Relaxed surfaces of Pd3Fe2HfTi3Sn4 (P42mc)

Miller indices refer to the conventional cell with roughly a = 4.4 Å, c = 24.9 Å. A slab's termination, or an adsorbate's site, needn't be the most stable one. Unless it was free, the lattice is the bulk crystal's, which may come from another functional.

A (001) slab (4 Fe, 2 Hf, 6 Pd, 8 Sn and 6 Ti atoms, net moment 6.4 μB), relaxed in r2SCAN with the first 16 atoms held:
26
Lattice="4.4023 0 0 0 4.4023 0 0 0 38.344" pbc="T T F"
Pd 2.201 0 12.152
Sn 0 0 13.644
Ti 2.201 2.201 13.678
Pd 0 2.201 15.199
Hf 0 0 16.796
Sn 2.201 2.201 16.81
Pd 2.201 0 18.386
Sn 0 0 19.958
Ti 2.201 2.201 20.017
Fe 2.201 0 21.514
Fe 0 2.201 21.49
Ti 0 0 22.977
Sn 2.201 2.201 23.06
Pd 0 2.201 24.609
Sn 0 0 26.102
Ti 2.201 2.201 26.136
Sn 0 0 7.417
Ti 2.201 2.201 7.6
Fe 2.201 0 8.991
Fe 0 2.201 9.016
Ti 0 0 10.522
Sn 2.201 2.201 10.606
Pd 2.201 0 27.651
Hf 0 0 29.223
Sn 2.201 2.201 29.313
Pd 0 2.201 30.749

A (001) slab (4 Fe, 2 Hf, 6 Pd, 8 Sn and 6 Ti atoms, net moment 7.1 μB), relaxed in r2SCAN with the first 16 atoms held:
26
Lattice="4.4023 0 0 0 4.4023 0 0 0 38.3663" pbc="T T F"
Hf 0 0 12.145
Sn 2.201 2.201 12.158
Pd 2.201 0 13.735
Sn 0 0 15.306
Ti 2.201 2.201 15.366
Fe 0 2.201 16.839
Fe 2.201 0 16.863
Ti 0 0 18.325
Sn 2.201 2.201 18.408
Pd 0 2.201 19.958
Sn 0 0 21.45
Ti 2.201 2.201 21.485
Pd 2.201 0 23.006
Hf 0 0 24.603
Sn 2.201 2.201 24.616
Pd 0 2.201 26.192
Pd 2.201 0 7.596
Sn 0 0 8.954
Ti 2.201 2.201 9.058
Pd 0 2.201 10.553
Sn 0 0 27.759
Ti 2.201 2.201 27.817
Fe 2.201 0 29.336
Fe 0 2.201 29.359
Ti 0 0 30.753
Sn 2.201 2.201 30.934

A (100) slab (12 Fe, 6 Hf, 18 Pd, 24 Sn and 18 Ti atoms, net moment 18.3 μB), relaxed in r2SCAN with the first 26 atoms held:
78
Lattice="4.4023 0 0 0 24.9158 0 0 0 26.0057" pbc="T T F"
Hf 0 1.592 11.902
Sn 0 4.753 11.902
Fe 2.201 6.286 11.902
Ti 0 7.772 11.902
Pd 2.201 9.405 11.902
Sn 0 10.897 11.902
Hf 0 14.05 11.902
Pd 2.201 15.64 11.902
Sn 0 17.211 11.902
Fe 2.201 18.768 11.902
Ti 0 20.23 11.902
Sn 0 23.355 11.902
Pd 2.201 24.911 11.902
Sn 2.201 1.605 14.103
Pd 0 3.182 14.103
Ti 2.201 4.813 14.103
Fe 0 6.31 14.103
Sn 2.201 7.855 14.103
Ti 2.201 10.932 14.103
Pd 0 12.453 14.103
Sn 2.201 14.063 14.103
Ti 2.201 17.271 14.103
Fe 0 18.744 14.103
Sn 2.201 20.313 14.103
Pd 0 21.863 14.103
Ti 2.201 23.39 14.103
Sn 0 4.791 7.283
Sn 0 11.038 7.267
Sn 0 17.164 7.291
Hf 0 1.749 7.515
Hf 0 13.994 7.523
Pd 2.201 15.596 7.53
Pd 2.201 0.194 7.593
Fe 2.201 6.285 7.582
Pd 2.201 9.404 7.614
Ti 0 20.082 7.617
Sn 0 23.569 7.552
Fe 2.201 18.581 7.681
Ti 0 7.82 7.751
Fe 0 18.738 9.635
Pd 0 21.879 9.644
Sn 2.201 1.683 9.741
Pd 0 3.233 9.678
Ti 2.201 4.832 9.693
Fe 0 6.298 9.672
Ti 2.201 10.922 9.654
Pd 0 12.461 9.687
Sn 2.201 14.041 9.686
Ti 2.201 17.233 9.723
Ti 2.201 23.423 9.657
Sn 2.201 7.848 9.764
Sn 2.201 20.336 9.758
Sn 0 17.169 16.238
Pd 2.201 0.016 16.288
Sn 0 4.754 16.262
Fe 2.201 6.29 16.318
Ti 0 7.754 16.306
Pd 2.201 9.354 16.298
Sn 0 10.85 16.259
Ti 0 20.259 16.294
Sn 0 23.383 16.289
Hf 0 1.625 16.372
Hf 0 14.003 16.395
Pd 2.201 15.581 16.39
Fe 2.201 18.76 16.356
Ti 2.201 4.788 18.257
Fe 0 18.892 18.329
Fe 0 6.328 18.429
Ti 2.201 10.847 18.361
Ti 2.201 17.4 18.386
Ti 2.201 23.435 18.357
Pd 0 3.189 18.465
Pd 0 12.349 18.452
Pd 0 21.892 18.459
Sn 2.201 13.904 18.603
Sn 2.201 20.347 18.646
Sn 2.201 1.484 18.712
Sn 2.201 7.841 18.671

A (101) slab (12 Fe, 6 Hf, 18 Pd, 24 Sn and 18 Ti atoms, net moment 18.4 μB), relaxed in r2SCAN with the first 32 atoms held:
78
Lattice="4.4023 0 0 0 25.3017 0 0 0 28.5562" pbc="T T F"
Ti 2.201 9.616 11.841
Sn 0 22.233 11.835
Pd 0 11.114 12.106
Pd 2.201 23.765 12.106
Hf 0 0.036 12.384
Sn 2.201 12.7 12.386
Sn 0 3.149 12.934
Ti 2.201 15.858 12.944
Fe 2.201 4.658 13.2
Fe 0 17.309 13.2
Ti 0 6.122 13.459
Sn 2.201 18.855 13.473
Pd 2.201 7.73 13.743
Pd 0 20.38 13.743
Sn 0 9.199 14.003
Ti 2.201 21.884 14.009
Hf 0 12.304 14.551
Sn 2.201 24.968 14.554
Pd 0 1.218 14.828
Pd 2.201 13.869 14.828
Ti 2.201 2.825 15.112
Sn 0 15.417 15.101
Fe 0 4.299 15.372
Fe 2.201 16.949 15.372
Sn 2.201 5.821 15.641
Ti 0 18.39 15.627
Ti 2.201 8.85 16.176
Sn 0 21.467 16.17
Pd 0 10.348 16.441
Pd 2.201 22.999 16.441
Sn 2.201 11.934 16.721
Hf 0 24.571 16.719
Sn 0 23.27 7.733
Pd 2.201 24.734 7.901
Hf 0 1.011 8.09
Sn 0 4.02 8.389
Ti 2.201 16.725 8.817
Fe 2.201 5.422 8.95
Fe 0 18.182 9.078
Sn 2.201 19.65 9.097
Ti 0 6.897 9.389
Pd 0 21.155 9.373
Pd 2.201 8.467 9.541
Sn 0 10.102 9.493
Ti 2.201 22.64 9.627
Hf 0 12.979 10.185
Sn 2.201 0.505 10.278
Pd 2.201 14.538 10.412
Pd 0 2.053 10.483
Ti 2.201 3.617 10.767
Sn 0 16.089 10.783
Fe 0 5.058 11.013
Fe 2.201 17.684 11.03
Ti 0 19.167 11.326
Sn 2.201 6.565 11.373
Sn 0 2.383 17.219
Ti 2.201 15.052 17.257
Fe 2.201 3.882 17.54
Fe 0 16.542 17.555
Ti 0 5.322 17.795
Sn 2.201 18.141 17.807
Pd 2.201 6.89 18.064
Pd 0 19.664 18.13
Sn 0 8.38 18.268
Ti 2.201 21.208 18.262
Hf 0 11.496 18.973
Pd 0 0.445 19.079
Sn 2.201 24.053 19.054
Ti 2.201 2.05 19.179
Pd 2.201 13.04 19.233
Sn 0 14.585 19.492
Fe 2.201 16.04 19.508
Fe 0 3.533 19.63
Ti 0 17.466 19.77
Sn 2.201 4.967 20.132
Ti 2.201 7.949 20.364
Pd 0 9.431 20.687
Sn 2.201 10.888 20.967

A (102) slab (12 Fe, 6 Hf, 18 Pd, 24 Sn and 18 Ti atoms, net moment 16.9 μB), relaxed in r2SCAN with the first 28 atoms held:
78
Lattice="4.4023 0 0 0 26.4257 0 0 0 28.4728" pbc="T T F"
Pd 0 0.8 12.176
Pd 2.201 7.401 12.174
Ti 2.201 2.338 12.719
Sn 0 8.808 12.671
Ti 2.201 15.551 12.719
Sn 0 22.021 12.671
Fe 0 3.749 13.218
Fe 0 16.939 13.21
Pd 2.201 23.487 13.189
Sn 2.201 5.207 13.733
Hf 0 11.78 13.722
Sn 2.201 18.419 13.733
Hf 0 24.993 13.722
Pd 0 19.88 14.249
Pd 2.201 13.279 14.251
Sn 0 1.548 14.775
Ti 2.201 8.107 14.758
Sn 0 14.761 14.775
Ti 2.201 21.32 14.758
Fe 2.201 2.993 15.286
Pd 0 9.541 15.265
Fe 2.201 16.229 15.293
Ti 0 4.395 15.781
Sn 2.201 11.06 15.801
Ti 0 17.607 15.781
Sn 2.201 24.273 15.801
Pd 2.201 5.934 16.325
Pd 0 25.759 16.327
Sn 2.201 1.065 7.677
Pd 0 2.474 8.123
Ti 2.201 3.917 8.811
Ti 2.201 17.063 8.783
Sn 0 23.615 8.805
Pd 2.201 25.078 9.061
Fe 0 5.361 9.18
Fe 0 18.46 9.277
Sn 2.201 6.85 9.448
Hf 0 0.159 9.494
Sn 2.201 19.894 9.527
Hf 0 13.254 9.647
Pd 2.201 14.674 9.997
Pd 0 21.315 10.08
Ti 2.201 22.747 10.557
Sn 0 3.067 10.685
Ti 2.201 9.541 10.711
Sn 0 16.149 10.656
Fe 2.201 4.549 11.136
Pd 0 10.98 11.053
Fe 2.201 17.658 11.136
Sn 2.201 12.503 11.632
Ti 0 5.897 11.657
Ti 0 19.069 11.669
Sn 2.201 25.743 11.65
Ti 2.201 0.825 16.841
Sn 0 7.344 16.823
Ti 2.201 14.067 16.841
Sn 0 20.632 16.818
Fe 0 2.177 17.377
Fe 0 15.484 17.367
Pd 2.201 22.103 17.406
Sn 2.201 3.69 17.802
Hf 0 10.348 17.925
Sn 2.201 17.006 17.858
Hf 0 23.584 17.889
Pd 2.201 11.809 18.447
Pd 0 18.484 18.434
Ti 2.201 19.847 18.637
Ti 2.201 6.567 18.978
Sn 0 13.279 19.015
Sn 0 26.335 19.108
Fe 2.201 14.697 19.233
Fe 2.201 1.395 19.312
Pd 0 8.004 19.403
Ti 0 2.818 19.686
Ti 0 16.103 19.706
Sn 2.201 9.429 19.768
Pd 2.201 4.281 20.331
Sn 0 5.667 20.7
